Relaxed structures from a DFT study of interstitial He at the extrinsic stacking fault on (111) in SiC (F-43m)

They can include metastable forms and reference structures, such as a clean host or a free molecule. Learned potentials proposed many of the starting structures, and made any amorphous part.

A guest at one site (C120HeSi120), relaxed in r2SCAN:
241
Lattice="9.2414 -5.3355 0 0 10.671 0 0 0 25.1666" pbc="T T T"
C 4.621 -2.668 1.878
C 7.702 -2.668 1.879
C 0.001 0 1.878
C 3.081 0 1.878
C 6.162 0 1.878
C 1.541 2.667 1.878
C 4.621 2.668 1.879
C 7.702 2.668 1.878
C 0.001 5.335 1.878
C 3.081 5.335 1.878
C 6.162 5.335 1.878
C 1.541 8.003 1.879
Si 6.162 -3.557 2.505
Si 1.541 -0.889 2.506
Si 4.621 -0.889 2.505
Si 7.702 -0.889 2.505
Si 0.001 1.778 2.506
Si 3.081 1.778 2.506
Si 6.162 1.778 2.505
Si 1.541 4.446 2.505
Si 4.622 4.446 2.505
Si 7.702 4.446 2.505
Si 0.001 7.114 2.505
Si 3.081 7.114 2.505
C 6.161 -3.557 4.393
C 1.541 -0.889 4.393
C 4.62 -0.889 4.392
C 7.701 -0.889 4.393
C 0.001 1.778 4.393
C 3.081 1.778 4.393
C 6.162 1.779 4.393
C 1.541 4.445 4.392
C 4.622 4.446 4.393
C 7.703 4.447 4.392
C 0.001 7.113 4.393
C 3.081 7.113 4.393
Si 7.702 -4.446 5.019
Si 3.081 -1.779 5.02
Si 6.16 -1.778 5.019
Si 1.541 0.889 5.022
Si 4.621 0.89 5.02
Si 7.702 0.889 5.02
Si 0 3.557 5.02
Si 3.082 3.557 5.02
Si 6.163 3.558 5.018
Si 1.541 6.223 5.019
Si 4.621 6.225 5.02
Si 0.001 8.892 5.02
C 7.701 -4.445 6.907
C 6.157 -1.776 6.905
C 9.24 -1.779 6.907
C 1.541 0.889 6.91
C 4.622 0.891 6.907
C 7.702 0.889 6.908
C 3.083 3.557 6.907
C 6.165 3.559 6.905
C 1.541 6.22 6.905
C 4.621 6.225 6.908
C 0.001 8.891 6.907
C 3.08 8.891 6.907
Si 7.696 -2.665 7.528
Si 3.082 -0.001 7.536
Si 6.161 0.001 7.535
Si 1.541 2.67 7.536
Si 4.626 2.671 7.528
Si 7.703 2.667 7.535
Si -0.001 5.334 7.535
Si 3.082 5.334 7.535
Si 6.162 5.337 7.535
Si 9.24 5.334 7.536
Si 1.541 7.997 7.528
Si 4.619 8.003 7.535
C 7.682 -2.657 9.413
C 3.087 -0.004 9.421
C 6.161 0.003 9.423
C 9.239 -0.002 9.423
C 1.54 2.675 9.421
C 4.64 2.679 9.413
C 7.704 2.666 9.423
C 3.083 5.333 9.423
C 6.162 5.339 9.423
C 9.236 5.332 9.421
C 1.54 7.981 9.413
C 4.618 8.002 9.423
Si 9.203 -3.535 10.04
Si 3.119 1.8 10.04
Si 1.54 9.737 10.04
Si 4.622 -0.89 10.054
Si 7.697 -0.884 10.057
Si 6.168 1.78 10.057
Si 9.239 1.772 10.057
Si 1.541 4.448 10.054
Si 7.7 4.445 10.054
Si 4.626 4.452 10.057
Si 3.083 7.108 10.057
Si 6.154 7.115 10.057
He 1.54 0.889 10.892
C 4.626 -0.892 11.949
C 7.696 4.443 11.949
C 1.541 4.452 11.949
C 6.158 -3.556 11.95
C 9.216 -3.543 11.957
C 7.699 -0.887 11.95
C 3.106 1.793 11.957
C 6.164 1.779 11.95
C 4.623 4.449 11.95
C -0.001 7.111 11.95
C 3.082 7.111 11.95
C 1.54 9.752 11.957
Si 7.692 -2.662 12.584
Si 3.091 -0.006 12.581
Si 6.162 0.002 12.576
Si 9.24 -0.001 12.576
Si 1.54 2.68 12.581
Si 4.631 2.673 12.584
Si 7.703 2.666 12.576
Si 3.082 5.335 12.576
Si 6.161 5.337 12.576
Si 9.231 5.329 12.581
Si 1.541 7.992 12.584
Si 4.62 8.002 12.576
C 4.62 -2.668 14.464
C 7.697 -2.665 14.469
C 3.082 -0.001 14.466
C 6.161 0.001 14.464
C 1.541 2.669 14.466
C 4.626 2.67 14.469
C 7.702 2.667 14.464
C 0 5.335 14.464
C 3.081 5.335 14.464
C 6.162 5.336 14.464
C 1.541 7.998 14.469
C -0.001 10.67 14.466
Si 7.7 -4.445 15.098
Si 6.159 -1.777 15.099
Si 9.24 -1.778 15.098
Si 1.541 0.889 15.095
Si 4.623 0.89 15.098
Si 7.702 0.889 15.097
Si 3.083 3.557 15.098
Si 6.164 3.558 15.099
Si 1.541 6.222 15.099
Si 4.621 6.225 15.097
Si 0.001 8.89 15.098
Si 3.08 8.89 15.098
C 7.702 -4.446 16.99
C 3.081 -1.779 16.99
C 6.16 -1.778 16.991
C 1.541 0.889 16.988
C 4.622 0.889 16.99
C 7.702 0.889 16.989
C 0 3.557 16.99
C 3.082 3.557 16.99
C 6.163 3.558 16.991
C 1.541 6.223 16.991
C 4.621 6.224 16.989
C 0.001 8.892 16.99
Si 4.621 -2.668 17.616
Si 7.701 -2.668 17.615
Si 0.001 0 17.615
Si 3.081 0 17.615
Si 6.161 0 17.616
Si 1.541 2.667 17.615
Si 4.622 2.668 17.615
Si 7.702 2.667 17.616
Si 0 5.335 17.616
Si 3.081 5.335 17.616
Si 6.162 5.336 17.616
Si 1.541 8.002 17.615
C 4.621 -2.668 19.502
C 7.702 -2.668 19.502
C 0.001 0 19.501
C 3.081 0 19.501
C 6.162 0 19.502
C 1.541 2.667 19.501
C 4.622 2.668 19.502
C 7.702 2.667 19.502
C 0.001 5.335 19.502
C 3.081 5.335 19.502
C 6.162 5.335 19.502
C 1.541 8.003 19.502
Si 6.162 -3.557 20.13
Si 1.541 -0.89 20.129
Si 4.621 -0.889 20.129
Si 7.702 -0.89 20.13
Si 0.001 1.778 20.129
Si 3.081 1.778 20.129
Si 6.162 1.778 20.13
Si 1.541 4.446 20.129
Si 4.622 4.446 20.13
Si 7.702 4.446 20.129
Si 0.001 7.114 20.13
Si 3.081 7.114 20.13
C 6.162 -3.557 22.017
C 1.541 -0.89 22.016
C 4.621 -0.889 22.017
C 7.702 -0.89 22.017
C 0.001 1.778 22.016
C 3.081 1.778 22.016
C 6.162 1.778 22.017
C 1.541 4.446 22.016
C 4.622 4.446 22.017
C 7.702 4.446 22.016
C 0.001 7.114 22.017
C 3.081 7.114 22.017
Si 7.702 -4.446 22.643
Si 3.081 -1.779 22.643
Si 6.162 -1.779 22.644
Si 1.541 0.889 22.643
Si 4.622 0.889 22.644
Si 7.702 0.889 22.644
Si 0.001 3.557 22.643
Si 3.081 3.557 22.643
Si 6.162 3.557 22.644
Si 1.541 6.224 22.644
Si 4.622 6.225 22.644
Si 0.001 8.892 22.643
C 7.702 -4.446 24.531
C 3.081 -1.779 24.531
C 6.162 -1.779 24.531
C 1.541 0.889 24.53
C 4.622 0.889 24.531
C 7.702 0.889 24.531
C 0.001 3.557 24.531
C 3.081 3.557 24.531
C 6.162 3.557 24.531
C 1.541 6.224 24.531
C 4.622 6.225 24.531
C 0.001 8.892 24.531
Si 4.621 -2.668 25.158
Si 7.702 -2.668 25.158
Si 0.001 0 25.158
Si 3.081 0 25.158
Si 6.162 0 25.158
Si 1.541 2.667 25.158
Si 4.622 2.668 25.158
Si 7.702 2.668 25.158
Si 0.001 5.335 25.158
Si 3.081 5.335 25.158
Si 6.162 5.335 25.158
Si 1.541 8.003 25.158

A guest at one site (C120HeSi120), relaxed in r2SCAN:
241
Lattice="9.2414 -5.3355 0 0 10.671 0 0 0 25.1666" pbc="T T T"
C 4.621 2.668 1.826
C 4.621 -2.666 1.877
C 7.702 -2.667 1.876
C 0 0 1.877
C 3.077 -0.009 1.871
C 6.165 -0.009 1.871
C 1.531 2.67 1.871
C 7.712 2.67 1.871
C 0.001 5.336 1.877
C 3.075 5.344 1.871
C 6.167 5.344 1.871
C 1.541 8.004 1.876
Si 6.163 -3.552 2.506
Si 9.237 -3.558 2.506
Si 4.621 -0.889 2.505
Si 7.705 -0.892 2.506
Si 3.058 1.766 2.486
Si 6.184 1.766 2.486
Si 1.54 4.447 2.505
Si 7.702 4.447 2.505
Si 4.621 4.473 2.486
Si 0.005 7.113 2.506
Si 3.08 7.119 2.506
Si 1.537 9.779 2.506
He 4.621 2.668 3.763
C 9.235 -3.558 4.395
C 6.164 -3.55 4.395
C 4.621 -0.898 4.395
C 7.706 -0.894 4.395
C 3.04 1.756 4.412
C 6.202 1.756 4.412
C 1.532 4.452 4.395
C 4.621 4.494 4.412
C 7.71 4.452 4.395
C 0.007 7.113 4.395
C 3.079 7.121 4.395
C 1.536 9.777 4.395
Si 7.699 -4.442 5.024
Si 6.166 -1.777 5.024
Si 9.24 -1.782 5.024
Si 1.521 0.878 5.031
Si 4.621 0.865 5.042
Si 7.722 0.878 5.031
Si 3.059 3.57 5.042
Si 6.183 3.57 5.042
Si 1.543 6.229 5.024
Si 4.621 6.248 5.031
Si 0.002 8.889 5.024
Si 3.076 8.894 5.023
C 7.7 -4.445 6.913
C 3.08 -1.777 6.913
C 6.162 -1.777 6.913
C 1.534 0.886 6.919
C 4.621 0.886 6.923
C 7.708 0.886 6.919
C 0.001 3.556 6.913
C 3.077 3.56 6.923
C 6.165 3.56 6.923
C 1.542 6.226 6.913
C 4.621 6.233 6.919
C 0 8.892 6.913
Si 4.621 -2.663 7.543
Si 7.702 -2.667 7.54
Si 3.077 -0.001 7.544
Si 6.165 -0.001 7.544
Si 1.538 2.666 7.544
Si 4.621 2.668 7.541
Si 7.705 2.666 7.544
Si 0.004 5.334 7.543
Si 3.082 5.34 7.544
Si 6.161 5.34 7.544
Si 9.238 5.334 7.543
Si 1.541 8.004 7.54
C 4.621 -2.664 9.429
C 7.702 -2.667 9.427
C 3.08 0 9.43
C 6.163 0 9.43
C 1.54 2.668 9.43
C 4.621 2.668 9.428
C 7.703 2.668 9.43
C 0.003 5.335 9.429
C 3.081 5.338 9.43
C 6.161 5.338 9.43
C 9.24 5.335 9.429
C 1.541 8.004 9.427
Si 6.161 -3.555 10.06
Si 1.539 -0.889 10.06
Si 4.621 -0.887 10.061
Si 7.703 -0.889 10.06
Si -0.001 1.778 10.06
Si 3.081 1.779 10.06
Si 6.162 1.779 10.06
Si 1.542 4.446 10.061
Si 4.621 4.447 10.06
Si 7.701 4.446 10.061
Si 0.001 7.114 10.06
Si 3.081 7.116 10.06
C 6.161 -3.556 11.952
C 1.54 -0.889 11.952
C 4.621 -0.888 11.952
C 7.702 -0.889 11.952
C 0 1.779 11.952
C 3.081 1.779 11.952
C 6.161 1.779 11.952
C 1.541 4.447 11.952
C 4.621 4.447 11.952
C 7.701 4.447 11.953
C 0.001 7.114 11.952
C 3.081 7.115 11.952
Si 4.621 -2.667 12.577
Si 7.702 -2.667 12.577
Si 0 0.001 12.577
Si 3.081 0.001 12.576
Si 6.162 0.001 12.576
Si 1.541 2.668 12.576
Si 4.621 2.669 12.576
Si 7.702 2.668 12.576
Si 0.001 5.336 12.577
Si 3.081 5.336 12.576
Si 6.161 5.336 12.576
Si 1.541 8.004 12.577
C 4.621 -2.667 14.462
C 7.702 -2.667 14.462
C 0 0.001 14.462
C 3.081 0.001 14.462
C 6.162 0.001 14.462
C 1.541 2.668 14.462
C 4.621 2.669 14.462
C 7.702 2.668 14.462
C 0.001 5.336 14.462
C 3.081 5.336 14.462
C 6.161 5.336 14.462
C 1.541 8.004 14.462
Si 7.702 -4.445 15.094
Si 3.081 -1.778 15.094
Si 6.161 -1.778 15.094
Si 1.541 0.89 15.094
Si 4.621 0.89 15.094
Si 7.702 0.89 15.094
Si 0.001 3.558 15.094
Si 3.081 3.558 15.094
Si 6.161 3.558 15.094
Si 1.541 6.226 15.094
Si 4.621 6.226 15.094
Si 0.001 8.893 15.094
C 7.702 -4.445 16.986
C 3.081 -1.778 16.986
C 6.161 -1.778 16.986
C 1.541 0.89 16.985
C 4.621 0.89 16.985
C 7.702 0.89 16.985
C 0 3.558 16.986
C 3.081 3.558 16.985
C 6.162 3.558 16.985
C 1.541 6.226 16.986
C 4.621 6.225 16.985
C 0.001 8.893 16.986
Si 4.621 -2.667 17.61
Si 7.702 -2.667 17.611
Si 0.001 0.001 17.61
Si 3.081 0.001 17.61
Si 6.161 0.001 17.61
Si 1.541 2.669 17.61
Si 4.621 2.669 17.61
Si 7.702 2.669 17.61
Si 0 5.337 17.61
Si 3.081 5.336 17.61
Si 6.162 5.336 17.61
Si 1.541 8.004 17.611
C 4.621 -2.668 19.496
C 7.702 -2.667 19.497
C 0.001 0.001 19.496
C 3.081 0.001 19.496
C 6.161 0.001 19.496
C 1.541 2.669 19.496
C 4.621 2.669 19.496
C 7.702 2.669 19.496
C 0 5.337 19.496
C 3.081 5.336 19.496
C 6.162 5.336 19.496
C 1.541 8.004 19.497
Si 6.162 -3.557 20.124
Si 1.541 -0.888 20.124
Si 4.621 -0.889 20.123
Si 7.701 -0.888 20.124
Si 0.001 1.78 20.124
Si 3.081 1.779 20.123
Si 6.162 1.779 20.123
Si 1.54 4.448 20.123
Si 4.621 4.447 20.123
Si 7.703 4.448 20.123
Si 0 7.115 20.124
Si 3.081 7.114 20.124
C 6.162 -3.557 22.011
C 1.542 -0.888 22.011
C 4.621 -0.891 22.009
C 7.701 -0.888 22.011
C 0.001 1.78 22.011
C 3.081 1.779 22.01
C 6.162 1.779 22.01
C 1.539 4.448 22.009
C 4.621 4.447 22.01
C 7.704 4.448 22.009
C 0 7.115 22.011
C 3.081 7.114 22.011
Si 7.703 -4.445 22.637
Si 3.081 -1.779 22.637
Si 6.161 -1.779 22.637
Si 1.541 0.89 22.638
Si 4.621 0.887 22.634
Si 7.701 0.89 22.638
Si 0 3.559 22.637
Si 3.079 3.559 22.634
Si 6.164 3.559 22.634
Si 1.54 6.226 22.637
Si 4.621 6.225 22.638
Si 0.002 8.894 22.637
C 7.704 -4.445 24.525
C 3.081 -1.78 24.525
C 6.161 -1.78 24.525
C 9.24 -1.776 24.525
C 1.541 0.89 24.526
C 4.621 0.885 24.518
C 7.701 0.89 24.526
C 3.077 3.56 24.518
C 6.166 3.56 24.518
C 1.539 6.226 24.525
C 4.621 6.225 24.526
C 0.002 8.895 24.525
Si 3.081 -0.002 25.149
Si 6.161 -0.002 25.149
Si 1.538 2.67 25.149
Si 4.621 2.669 25.129
Si 7.704 2.67 25.149
Si 3.078 5.337 25.149
Si 6.164 5.337 25.149
Si 4.621 -2.668 25.154
Si 7.702 -2.667 25.154
Si 0.001 0.001 25.154
Si 0 5.337 25.154
Si 1.541 8.004 25.154

A guest at one site (C120HeSi120), relaxed in r2SCAN:
241
Lattice="9.2414 -5.3355 0 0 10.671 0 0 0 25.1666" pbc="T T T"
C 4.622 -2.667 1.879
C 7.702 -2.668 1.879
C 0.001 0 1.879
C 3.081 0 1.879
C 6.162 0 1.879
C 1.541 2.668 1.879
C 4.621 2.668 1.879
C 7.702 2.668 1.879
C 0.001 5.336 1.879
C 3.081 5.336 1.879
C 6.162 5.336 1.879
C 1.541 8.004 1.879
Si 6.162 -3.557 2.505
Si 1.541 -0.889 2.506
Si 4.622 -0.889 2.505
Si 7.702 -0.889 2.505
Si 0.001 1.779 2.506
Si 3.081 1.779 2.506
Si 6.162 1.779 2.505
Si 1.541 4.447 2.505
Si 4.622 4.447 2.505
Si 7.702 4.447 2.505
Si 0.001 7.115 2.505
Si 3.081 7.114 2.505
C 6.162 -3.557 4.392
C 1.541 -0.889 4.393
C 4.621 -0.889 4.392
C 7.702 -0.889 4.392
C 0.001 1.779 4.393
C 3.081 1.779 4.393
C 6.162 1.779 4.392
C 1.541 4.446 4.392
C 4.622 4.447 4.392
C 7.702 4.447 4.392
C 0.001 7.115 4.392
C 3.081 7.115 4.392
Si 7.702 -4.446 5.02
Si 3.081 -1.778 5.02
Si 6.162 -1.778 5.019
Si 1.541 0.89 5.021
Si 4.622 0.89 5.02
Si 7.702 0.89 5.018
Si 0.001 3.557 5.02
Si 3.081 3.557 5.02
Si 6.162 3.558 5.019
Si 1.541 6.225 5.019
Si 4.622 6.225 5.018
Si 0.001 8.893 5.02
C 7.702 -4.446 6.907
C 3.081 -1.778 6.907
C 6.161 -1.778 6.905
C 1.541 0.89 6.909
C 4.622 0.89 6.907
C 7.702 0.89 6.905
C 0.001 3.557 6.907
C 3.082 3.558 6.907
C 6.163 3.558 6.905
C 1.541 6.224 6.905
C 4.622 6.225 6.905
C 0.001 8.893 6.907
Si 4.622 -2.668 7.532
Si 7.701 -2.667 7.532
Si 0.001 0 7.535
Si 3.082 0 7.535
Si 6.162 0.001 7.532
Si 1.541 2.669 7.535
Si 4.623 2.669 7.532
Si 7.702 2.668 7.532
Si 0 5.336 7.532
Si 3.082 5.336 7.532
Si 6.161 5.336 7.532
Si 1.541 8.002 7.532
C 4.622 -2.669 9.418
C 7.699 -2.666 9.417
C 3.083 -0.001 9.423
C 6.164 0.001 9.418
C 1.541 2.67 9.423
C 4.624 2.67 9.417
C 7.701 2.666 9.418
C 0 5.337 9.418
C 3.083 5.338 9.418
C 6.16 5.336 9.418
C 1.541 8.001 9.417
C -0.001 10.67 9.423
Si 4.627 -0.892 10.046
Si 7.697 4.443 10.046
Si 1.541 4.453 10.046
Si 6.162 -3.557 10.052
Si 9.237 -3.554 10.052
Si 7.703 -0.889 10.052
Si 3.086 1.782 10.052
Si 6.161 1.778 10.052
Si 4.621 4.447 10.052
Si 0.001 7.115 10.052
Si 3.082 7.115 10.052
Si 1.541 9.776 10.052
C 9.231 -3.55 11.938
C 4.646 -0.903 11.938
C 7.706 -0.888 11.947
C 3.093 1.785 11.938
C 6.161 1.775 11.946
C 9.239 1.782 11.947
C 4.618 4.448 11.947
C 7.678 4.433 11.938
C 1.541 4.474 11.938
C 3.085 7.117 11.947
C 6.163 7.11 11.947
C 1.541 9.769 11.938
Si 7.701 -2.667 12.572
Si 3.128 -0.027 12.555
Si 6.171 0 12.575
Si 9.238 0.009 12.575
Si 1.541 2.722 12.555
Si 4.622 2.669 12.572
Si 7.697 2.66 12.575
Si 3.085 5.344 12.575
Si 6.153 5.335 12.575
Si 9.196 5.309 12.555
Si 1.541 8.003 12.572
Si 4.627 7.996 12.575
He 1.541 0.889 13.209
C 4.625 -2.67 14.461
C 7.703 -2.668 14.462
C 3.094 -0.007 14.472
C 6.165 -0.001 14.461
C 1.541 2.683 14.472
C 4.62 2.667 14.462
C 7.699 2.666 14.461
C 0 5.339 14.461
C 3.082 5.339 14.461
C 6.158 5.334 14.461
C 9.229 5.328 14.472
C 1.541 8.005 14.462
Si 3.086 -1.78 15.098
Si 6.164 -1.779 15.095
Si 4.625 0.887 15.098
Si 7.702 0.89 15.095
Si 0.002 3.562 15.098
Si 3.08 3.562 15.098
Si 6.159 3.556 15.094
Si 9.238 3.556 15.098
Si 1.541 6.228 15.095
Si 4.622 6.225 15.095
Si 7.699 6.222 15.098
Si 1.541 0.889 15.153
C 7.701 -4.445 16.992
C 3.081 -1.78 16.992
C 6.162 -1.778 16.989
C 1.541 0.889 17.017
C 4.623 0.89 16.992
C 7.702 0.889 16.989
C 0 3.558 16.992
C 3.083 3.558 16.992
C 6.162 3.557 16.989
C 1.541 6.224 16.989
C 4.622 6.225 16.989
C 0.001 8.891 16.992
Si 4.622 -2.668 17.615
Si 7.701 -2.667 17.616
Si 3.087 -0.003 17.624
Si 6.163 0 17.616
Si 1.541 2.675 17.624
Si 4.623 2.669 17.616
Si 7.701 2.667 17.615
Si 0.001 5.336 17.615
Si 3.082 5.336 17.615
Si 6.161 5.335 17.615
Si 9.236 5.332 17.624
Si 1.541 8.002 17.616
C 4.622 -2.668 19.503
C 7.702 -2.667 19.503
C 3.083 -0.001 19.507
C 6.162 0 19.503
C 1.541 2.67 19.507
C 4.622 2.668 19.503
C 7.701 2.668 19.503
C 0.001 5.336 19.503
C 3.081 5.336 19.503
C 6.161 5.335 19.503
C 1.541 8.003 19.503
C -0.001 10.67 19.507
Si 6.162 -3.557 20.13
Si 1.541 -0.89 20.132
Si 4.623 -0.89 20.132
Si 7.702 -0.889 20.13
Si 0 1.779 20.132
Si 3.082 1.779 20.132
Si 6.162 1.778 20.13
Si 1.541 4.448 20.132
Si 4.621 4.447 20.13
Si 7.7 4.445 20.132
Si 0.001 7.114 20.13
Si 3.082 7.114 20.13
C 6.162 -3.557 22.018
C 1.541 -0.889 22.019
C 4.622 -0.89 22.019
C 7.702 -0.889 22.018
C 0.001 1.779 22.019
C 3.082 1.779 22.019
C 6.162 1.778 22.018
C 1.541 4.447 22.019
C 4.621 4.446 22.018
C 7.701 4.446 22.019
C 0.001 7.114 22.018
C 3.082 7.114 22.018
Si 7.702 -4.446 22.645
Si 3.082 -1.778 22.645
Si 6.162 -1.779 22.645
Si 1.541 0.889 22.645
Si 4.622 0.889 22.645
Si 7.702 0.889 22.644
Si 0.001 3.557 22.645
Si 3.081 3.557 22.645
Si 6.161 3.557 22.645
Si 1.541 6.226 22.645
Si 4.622 6.225 22.644
Si 0.001 8.893 22.645
C 7.702 -4.446 24.532
C 3.082 -1.778 24.532
C 6.162 -1.778 24.532
C 1.541 0.889 24.532
C 4.622 0.889 24.532
C 7.702 0.889 24.532
C 0.001 3.557 24.532
C 3.081 3.557 24.532
C 6.162 3.557 24.532
C 1.541 6.225 24.532
C 4.622 6.225 24.532
C 0.001 8.893 24.532
Si 4.622 -2.668 25.158
Si 7.702 -2.668 25.159
Si 0.001 0 25.159
Si 3.081 0 25.159
Si 6.162 0 25.158
Si 1.541 2.668 25.159
Si 4.621 2.668 25.159
Si 7.702 2.668 25.158
Si 0.001 5.336 25.158
Si 3.081 5.336 25.158
Si 6.162 5.336 25.158
Si 1.541 8.004 25.159

A guest at one site (C120HeSi120), relaxed in r2SCAN:
241
Lattice="9.2414 -5.3355 0 0 10.671 0 0 0 25.1666" pbc="T T T"
C 4.621 -2.668 1.878
C 7.701 -2.667 1.878
C 0 0 1.878
C 3.081 0 1.878
C 6.161 0 1.878
C 1.54 2.668 1.878
C 4.621 2.668 1.878
C 7.701 2.668 1.878
C 0 5.336 1.878
C 3.081 5.335 1.878
C 6.161 5.336 1.878
C 1.54 8.003 1.878
Si 6.161 -3.557 2.505
Si 1.541 -0.889 2.505
Si 4.621 -0.889 2.505
Si 7.701 -0.889 2.505
Si 0 1.779 2.505
Si 3.081 1.779 2.505
Si 6.161 1.779 2.505
Si 1.54 4.446 2.505
Si 4.621 4.446 2.505
Si 7.702 4.447 2.505
Si 0 7.114 2.505
Si 3.081 7.114 2.505
C 6.161 -3.557 4.392
C 1.541 -0.889 4.391
C 4.621 -0.889 4.391
C 7.701 -0.889 4.391
C 0 1.779 4.391
C 3.081 1.779 4.391
C 6.161 1.779 4.391
C 1.54 4.446 4.391
C 4.621 4.446 4.391
C 7.702 4.447 4.391
C 0 7.114 4.392
C 3.081 7.113 4.391
Si 7.702 -4.446 5.018
Si 3.081 -1.779 5.017
Si 6.161 -1.778 5.018
Si 1.54 0.889 5.018
Si 4.621 0.889 5.018
Si 7.701 0.89 5.018
Si -0.001 3.558 5.017
Si 3.081 3.557 5.018
Si 6.162 3.558 5.017
Si 1.54 6.225 5.018
Si 4.621 6.225 5.018
Si 0.001 8.893 5.018
C 7.702 -4.445 6.906
C 6.16 -1.778 6.906
C 9.24 -1.777 6.903
C 1.54 0.889 6.904
C 4.621 0.889 6.904
C 7.701 0.89 6.906
C 3.081 3.558 6.904
C 6.163 3.558 6.903
C 1.54 6.224 6.906
C 4.621 6.224 6.906
C 0.001 8.893 6.905
C 3.081 8.891 6.903
Si 4.621 -2.669 7.532
Si 7.7 -2.667 7.532
Si 0 0 7.532
Si 3.081 -0.003 7.528
Si 6.161 0 7.532
Si 9.24 0.001 7.532
Si 1.538 2.669 7.528
Si 4.623 2.669 7.528
Si 7.702 2.669 7.532
Si 3.081 5.336 7.532
Si 6.162 5.336 7.532
Si 1.541 8.002 7.532
C 7.7 -2.667 9.419
C 0 0 9.419
C 3.081 -0.004 9.412
C 6.162 0 9.419
C 9.24 0.001 9.419
C 1.536 2.67 9.412
C 4.625 2.67 9.412
C 7.703 2.669 9.419
C 3.081 5.336 9.419
C 6.163 5.337 9.419
C 1.54 8.002 9.419
C 4.621 8.002 9.419
Si 9.239 -3.557 10.048
Si 4.622 -0.891 10.048
Si 3.081 1.779 10.029
Si 6.163 1.779 10.048
Si 1.539 4.449 10.048
Si 4.622 4.448 10.048
Si 1.539 9.78 10.048
Si 6.161 -3.557 10.053
Si 7.701 -0.889 10.053
Si 7.701 4.447 10.053
Si 0 7.114 10.053
Si 3.081 7.114 10.053
C 6.161 -3.557 11.946
C 9.231 -3.557 11.941
C 4.626 -0.898 11.941
C 7.7 -0.888 11.947
C 3.081 1.779 11.897
C 6.171 1.779 11.941
C 7.702 4.447 11.947
C 1.536 4.455 11.941
C 4.626 4.455 11.941
C 0 7.114 11.946
C 3.081 7.113 11.947
C 1.535 9.773 11.941
Si 7.696 -2.666 12.574
Si 0 0 12.573
Si 3.081 -0.026 12.555
Si 6.161 0.001 12.573
Si 9.238 0.004 12.575
Si 1.518 2.681 12.555
Si 4.644 2.681 12.555
Si 7.706 2.67 12.575
Si 3.081 5.335 12.573
Si 6.165 5.339 12.575
Si 1.539 7.998 12.574
Si 4.622 7.999 12.575
He 3.081 1.779 13.835
C 7.694 -2.666 14.462
C 3.081 -0.048 14.478
C 6.17 -0.005 14.462
C 9.237 0.006 14.462
C 1.499 2.692 14.478
C 4.662 2.692 14.478
C 7.709 2.669 14.462
C 3.081 5.346 14.462
C 6.166 5.341 14.462
C 9.233 5.331 14.462
C 1.538 7.996 14.462
C 4.624 7.997 14.462
Si 7.699 -4.442 15.096
Si 6.159 -1.782 15.096
Si 9.221 -1.766 15.103
Si 1.518 0.877 15.113
Si 4.643 0.877 15.113
Si 7.704 0.894 15.096
Si 3.081 3.583 15.113
Si 6.182 3.569 15.103
Si 1.536 6.225 15.096
Si 4.626 6.225 15.096
Si 0.003 8.889 15.096
Si 3.081 8.869 15.103
C 7.702 -4.444 16.99
C 6.16 -1.779 16.99
C 9.235 -1.775 16.995
C 1.537 0.887 16.999
C 4.625 0.887 16.999
C 7.701 0.891 16.99
C 3.081 3.561 16.999
C 6.168 3.561 16.995
C 1.539 6.224 16.991
C 4.622 6.224 16.99
C 0.002 8.892 16.99
C 3.081 8.885 16.995
Si 7.699 -2.667 17.619
Si 3.081 -0.004 17.617
Si 6.164 -0.001 17.62
Si 9.24 0.002 17.619
Si 1.537 2.67 17.617
Si 4.625 2.67 17.617
Si 7.704 2.669 17.619
Si 3.081 5.339 17.62
Si 6.163 5.337 17.619
Si 9.239 5.334 17.62
Si 1.54 8.001 17.619
Si 4.621 8.001 17.619
C 4.622 -2.668 19.505
C 7.701 -2.668 19.505
C 3.081 -0.001 19.503
C 6.163 -0.001 19.506
C 1.54 2.668 19.503
C 4.622 2.668 19.503
C 7.702 2.668 19.505
C 0 5.337 19.505
C 3.081 5.337 19.506
C 6.161 5.337 19.505
C 9.24 5.335 19.505
C 1.54 8.003 19.505
Si 6.161 -3.557 20.133
Si 1.54 -0.889 20.131
Si 4.621 -0.889 20.131
Si 7.702 -0.889 20.132
Si 0 1.779 20.131
Si 3.081 1.779 20.129
Si 6.162 1.779 20.131
Si 1.54 4.447 20.131
Si 4.621 4.447 20.131
Si 7.701 4.446 20.132
Si 0 7.114 20.133
Si 3.081 7.115 20.132
C 6.161 -3.557 22.019
C 1.54 -0.889 22.018
C 4.621 -0.889 22.018
C 7.702 -0.889 22.019
C 0 1.779 22.018
C 3.081 1.779 22.017
C 6.161 1.779 22.018
C 1.54 4.447 22.018
C 4.621 4.447 22.018
C 7.701 4.446 22.019
C 0 7.114 22.019
C 3.081 7.115 22.019
Si 7.701 -4.446 22.645
Si 3.081 -1.778 22.645
Si 6.161 -1.778 22.645
Si 1.541 0.89 22.644
Si 4.621 0.89 22.644
Si 7.701 0.889 22.645
Si 0 3.557 22.645
Si 3.081 3.557 22.644
Si 6.161 3.557 22.645
Si 1.541 6.225 22.645
Si 4.621 6.225 22.645
Si 0 8.893 22.645
C 7.702 -4.446 24.532
C 3.081 -1.778 24.532
C 6.161 -1.778 24.532
C 1.541 0.89 24.531
C 4.621 0.89 24.531
C 7.701 0.89 24.532
C 0 3.557 24.532
C 3.081 3.557 24.531
C 6.161 3.557 24.532
C 1.54 6.225 24.532
C 4.621 6.225 24.532
C 0 8.893 24.532
Si 4.621 -2.668 25.158
Si 7.701 -2.667 25.158
Si 0 0 25.158
Si 3.081 0 25.158
Si 6.161 0 25.158
Si 1.541 2.668 25.158
Si 4.621 2.668 25.158
Si 7.701 2.668 25.158
Si 0 5.336 25.158
Si 3.081 5.336 25.158
Si 6.161 5.336 25.158
Si 1.541 8.003 25.158
